Relaxed structures: P42/mnm SnO2(100) on R-3m SmSI(0001)

5 cells of SnO2(100) on 4 of SmSI(0001), with [010] along [1-210]; the film is strained by −1.5% and −4.1% in the plane and +3.6% along its normal. The learned potential PET-MAD placed the film on the substrate, for up to three pairs of terminations. DFT then relaxed up to 6 Å on each side of the interface, with the rest of the substrate held and the rest of the film rigid, and the same atoms of each slab alone.

The interface (16 I, 80 O, 16 S, 16 Sm and 40 Sn atoms), relaxed in r2SCAN+rVV10:
168
Lattice="4.5567 0 0 0 15.7849 0 0 0 53.76" pbc="T T F"
I 0 0.001 6.645
I 2.278 3.947 6.645
I 0 7.893 6.645
I 2.278 11.84 6.645
Sm 4.556 2.631 8.588
Sm 2.277 6.577 8.588
Sm 4.556 10.523 8.588
Sm 2.277 14.47 8.588
S 2.279 1.316 9.306
S 0.001 5.262 9.306
S 2.279 9.209 9.306
S 0.001 13.155 9.306
S 0 2.631 11.315
S 2.278 6.577 11.315
S 0 10.523 11.315
S 2.278 14.469 11.315
Sm 2.278 1.315 12.077
Sm 0 5.262 12.077
Sm 2.278 9.208 12.077
Sm 0 13.154 12.077
I 0 0 14.079
I 2.278 3.946 14.079
I 0 7.892 14.079
I 2.278 11.839 14.079
I 0 2.631 17.395
I 2.278 6.577 17.395
I 0 10.523 17.395
I 2.278 14.469 17.395
Sm 2.278 1.315 19.398
Sm 0 5.262 19.398
Sm 2.278 9.208 19.398
Sm 0 13.154 19.398
S 0 0 20.16
S 2.278 3.946 20.16
S 0 7.892 20.16
S 2.278 11.839 20.16
S 2.274 1.319 22.215
S 0.008 5.25 22.219
S 2.28 9.222 22.22
S 0.004 13.152 22.219
Sm 4.551 0.002 22.969
Sm 2.285 3.94 22.985
Sm 0.004 7.894 22.962
Sm 2.282 11.845 22.991
I 2.313 6.583 24.89
I 2.303 14.475 24.929
I 4.531 2.611 25.013
I 4.532 10.542 25.013
O 1.82 0.323 27.828
O 1.858 3.484 27.812
O 1.856 9.771 27.816
O 1.816 12.93 27.832
O 1.74 6.628 27.927
Sn 2.494 1.897 28.84
Sn 2.494 11.357 28.844
Sn 2.484 14.519 28.836
Sn 2.485 5.048 28.873
Sn 2.485 8.207 28.874
O 3.614 0.312 29.669
O 3.615 3.47 29.688
O 3.623 6.627 29.677
O 3.615 9.784 29.689
O 3.615 12.942 29.669
O 1.273 1.895 30.457
O 1.278 5.041 30.488
O 1.278 8.213 30.489
O 1.274 11.36 30.46
O 1.276 14.52 30.457
Sn 0.273 0.312 31.313
Sn 0.27 3.466 31.329
Sn 0.272 6.627 31.326
Sn 0.27 9.789 31.331
Sn 0.273 12.943 31.313
O 3.874 1.887 32.217
O 3.87 5.049 32.218
O 3.871 8.205 32.219
O 3.873 11.369 32.217
O 3.874 14.52 32.213
O 1.599 0.313 32.873
O 1.597 3.468 32.881
O 1.594 6.627 32.882
O 1.596 9.786 32.883
O 1.599 12.941 32.873
Sn 2.542 1.891 33.778
Sn 2.542 5.048 33.778
Sn 2.542 8.205 33.778
Sn 2.542 11.362 33.778
Sn 2.542 14.519 33.778
O 3.443 0.317 34.723
O 3.443 3.474 34.723
O 3.443 6.631 34.723
O 3.443 9.788 34.723
O 3.443 12.945 34.723
O 1.166 1.896 35.297
O 1.166 5.053 35.297
O 1.166 8.21 35.297
O 1.166 11.367 35.297
O 1.166 14.524 35.297
Sn 0.263 0.313 36.241
Sn 0.263 3.47 36.241
Sn 0.263 6.627 36.241
Sn 0.263 9.784 36.241
Sn 0.263 12.941 36.241
O 3.914 1.888 37.183
O 3.914 5.045 37.183
O 3.914 8.202 37.183
O 3.914 11.359 37.183
O 3.914 14.516 37.183
O 1.636 0.308 37.762
O 1.636 3.465 37.762
O 1.636 6.622 37.762
O 1.636 9.779 37.762
O 1.636 12.936 37.762
Sn 2.542 1.891 38.704
Sn 2.542 5.048 38.704
Sn 2.542 8.205 38.704
Sn 2.542 11.362 38.704
Sn 2.542 14.519 38.704
O 3.443 0.317 39.648
O 3.443 3.474 39.648
O 3.443 6.631 39.648
O 3.443 9.788 39.648
O 3.443 12.945 39.648
O 1.166 1.896 40.223
O 1.166 5.053 40.223
O 1.166 8.21 40.223
O 1.166 11.367 40.223
O 1.166 14.524 40.223
Sn 0.263 0.313 41.166
Sn 0.263 3.47 41.166
Sn 0.263 6.627 41.166
Sn 0.263 9.784 41.166
Sn 0.263 12.941 41.166
O 3.879 1.892 42.067
O 3.879 5.049 42.067
O 3.879 8.206 42.067
O 3.879 11.363 42.067
O 3.879 14.52 42.067
O 1.599 0.313 42.727
O 1.599 3.47 42.727
O 1.599 6.627 42.727
O 1.599 9.784 42.727
O 1.599 12.94 42.727
Sn 2.551 1.891 43.623
Sn 2.551 5.048 43.623
Sn 2.551 8.205 43.623
Sn 2.551 11.362 43.623
Sn 2.551 14.519 43.623
O 3.55 0.313 44.48
O 3.55 3.47 44.48
O 3.55 6.627 44.48
O 3.55 9.784 44.48
O 3.55 12.941 44.48
O 1.332 1.891 45.261
O 1.332 5.048 45.261
O 1.332 8.205 45.261
O 1.332 11.362 45.261
O 1.332 14.519 45.261
Sn 0.214 0.313 46.1
Sn 0.214 3.47 46.1
Sn 0.214 6.627 46.1
Sn 0.214 9.784 46.1
Sn 0.214 12.941 46.1
O 4.132 1.891 47.129
O 4.132 5.048 47.129
O 4.132 8.205 47.129
O 4.132 11.362 47.129
O 4.132 14.519 47.129

The strained slab of P42/mnm SnO2(100) alone (80 O and 40 Sn atoms), relaxed in r2SCAN+rVV10:
120
Lattice="4.5567 0 0 0 15.7849 0 0 0 33.6" pbc="T T F"
O 1.839 0.315 7.148
O 1.839 3.472 7.148
O 1.839 6.629 7.148
O 1.839 9.786 7.148
O 1.839 12.943 7.148
Sn 2.484 1.894 8.175
Sn 2.484 5.051 8.175
Sn 2.484 8.208 8.175
Sn 2.484 11.365 8.175
Sn 2.484 14.522 8.175
O 3.608 0.315 9.012
O 3.608 3.472 9.012
O 3.608 6.629 9.012
O 3.608 9.786 9.012
O 3.608 12.943 9.012
O 1.268 1.894 9.791
O 1.268 5.051 9.791
O 1.268 8.207 9.791
O 1.268 11.364 9.791
O 1.268 14.521 9.791
Sn 0.267 0.315 10.649
Sn 0.267 3.472 10.649
Sn 0.267 6.629 10.649
Sn 0.267 9.786 10.649
Sn 0.267 12.943 10.649
O 3.872 1.894 11.549
O 3.872 5.051 11.549
O 3.872 8.208 11.549
O 3.872 11.365 11.549
O 3.872 14.522 11.549
O 1.595 0.315 12.204
O 1.595 3.472 12.203
O 1.595 6.629 12.203
O 1.595 9.786 12.204
O 1.595 12.943 12.204
Sn 2.537 1.893 13.106
Sn 2.537 5.05 13.106
Sn 2.537 8.207 13.106
Sn 2.537 11.364 13.106
Sn 2.537 14.521 13.106
O 3.439 0.319 14.051
O 3.439 3.476 14.051
O 3.439 6.633 14.051
O 3.439 9.79 14.051
O 3.439 12.947 14.051
O 1.161 1.898 14.625
O 1.161 5.055 14.625
O 1.161 8.212 14.625
O 1.161 11.369 14.625
O 1.161 14.526 14.625
Sn 0.258 0.316 15.568
Sn 0.258 3.472 15.568
Sn 0.258 6.629 15.568
Sn 0.258 9.786 15.568
Sn 0.258 12.944 15.568
O 3.91 1.89 16.511
O 3.91 5.047 16.511
O 3.91 8.204 16.511
O 3.91 11.361 16.511
O 3.91 14.518 16.511
O 1.632 0.311 17.089
O 1.632 3.468 17.089
O 1.632 6.625 17.089
O 1.632 9.782 17.089
O 1.632 12.938 17.089
Sn 2.537 1.893 18.032
Sn 2.537 5.05 18.032
Sn 2.537 8.207 18.032
Sn 2.537 11.364 18.032
Sn 2.537 14.521 18.032
O 3.439 0.319 18.976
O 3.439 3.476 18.976
O 3.439 6.633 18.976
O 3.439 9.79 18.976
O 3.439 12.947 18.976
O 1.161 1.898 19.55
O 1.161 5.055 19.55
O 1.161 8.212 19.55
O 1.161 11.369 19.55
O 1.161 14.526 19.55
Sn 0.258 0.316 20.494
Sn 0.258 3.472 20.494
Sn 0.258 6.629 20.494
Sn 0.258 9.786 20.494
Sn 0.258 12.944 20.494
O 3.874 1.894 21.395
O 3.874 5.051 21.395
O 3.874 8.208 21.395
O 3.874 11.365 21.395
O 3.874 14.522 21.395
O 1.594 0.315 22.054
O 1.594 3.472 22.054
O 1.594 6.629 22.054
O 1.594 9.786 22.054
O 1.594 12.943 22.054
Sn 2.547 1.893 22.951
Sn 2.547 5.05 22.951
Sn 2.547 8.207 22.951
Sn 2.547 11.364 22.951
Sn 2.547 14.521 22.951
O 3.546 0.315 23.808
O 3.546 3.472 23.808
O 3.546 6.629 23.808
O 3.546 9.786 23.808
O 3.546 12.943 23.808
O 1.328 1.894 24.589
O 1.328 5.051 24.589
O 1.328 8.208 24.589
O 1.328 11.364 24.589
O 1.328 14.521 24.589
Sn 0.21 0.315 25.428
Sn 0.21 3.472 25.428
Sn 0.21 6.629 25.428
Sn 0.21 9.786 25.428
Sn 0.21 12.943 25.428
O 4.127 1.893 26.457
O 4.127 5.05 26.457
O 4.127 8.207 26.457
O 4.127 11.364 26.457
O 4.127 14.521 26.457
